Relaxed crystal structures

GdNi4P2 (P42/mnm), relaxed in r2SCAN+rVV10:
{"group": "P4_2/mnm", "cell": {"a": 7.072, "c": 3.567}, "sites": [["Gd", "2a", 0, 0, 0], ["Ni", "8i", 0.1617, 0.5849, 0], ["P", "4f", 0.2793, 0.2793, 0]]}

UMn4P2 (P42/mnm), relaxed in r2SCAN+rVV10:
{"group": "P4_2/mnm", "cell": {"a": 7.507, "c": 3.673}, "sites": [["U", "2a", 0, 0, 0], ["Mn", "8i", 0.1651, 0.5789, 0], ["P", "4f", 0.2833, 0.2833, 0]]}

UMn4P2 (P42/mnm), relaxed in PBE:
{"group": "P4_2/mnm", "cell": {"a": 7.115, "c": 3.643}, "sites": [["U", "2a", 0, 0, 0], ["Mn", "8i", 0.158, 0.5833, 0], ["P", "4f", 0.2821, 0.2821, 0]]}

ZrNi4P2 (P42/mnm), relaxed in r2SCAN+rVV10:
{"group": "P4_2/mnm", "cell": {"a": 6.875, "c": 3.538}, "sites": [["Zr", "2a", 0, 0, 0], ["Ni", "8i", 0.1652, 0.5845, 0], ["P", "4f", 0.2805, 0.2805, 0]]}

CaNi4P2 (P42/mnm), relaxed in r2SCAN+rVV10:
{"group": "P4_2/mnm", "cell": {"a": 7.097, "c": 3.502}, "sites": [["Ca", "2a", 0, 0, 0], ["Ni", "8i", 0.1654, 0.5813, 0], ["P", "4f", 0.2761, 0.2761, 0]]}

ThMn4P2 (P42/mnm), relaxed in r2SCAN+rVV10:
{"group": "P4_2/mnm", "cell": {"a": 7.474, "c": 3.832}, "sites": [["Th", "2a", 0, 0, 0], ["Mn", "8i", 0.1579, 0.5862, 0], ["P", "4f", 0.2872, 0.2872, 0]]}

ZrFe4P2 (P42/mnm), relaxed in r2SCAN+rVV10:
{"group": "P4_2/mnm", "cell": {"a": 6.997, "c": 3.633}, "sites": [["Zr", "2a", 0, 0, 0], ["Fe", "8i", 0.1595, 0.5899, 0], ["P", "4f", 0.2887, 0.2887, 0]]}

MnCu4P2 (P42/mnm), relaxed in r2SCAN+rVV10:
{"group": "P4_2/mnm", "cell": {"a": 7.002, "c": 3.775}, "sites": [["Mn", "2a", 0, 0, 0], ["Cu", "8i", 0.1776, 0.5681, 0], ["P", "4f", 0.256, 0.256, 0]]}

NaNi4P2 (P42/mnm), relaxed in r2SCAN+rVV10:
{"group": "P4_2/mnm", "cell": {"a": 6.984, "c": 3.485}, "sites": [["Na", "2a", 0, 0, 0], ["Ni", "8i", 0.1672, 0.5789, 0], ["P", "4f", 0.272, 0.272, 0]]}

MgNi4P2 (P42/mnm), relaxed in r2SCAN+rVV10:
{"group": "P4_2/mnm", "cell": {"a": 6.965, "c": 3.444}, "sites": [["Mg", "2a", 0, 0, 0], ["Ni", "8i", 0.1763, 0.5724, 0], ["P", "4f", 0.2694, 0.2694, 0]]}
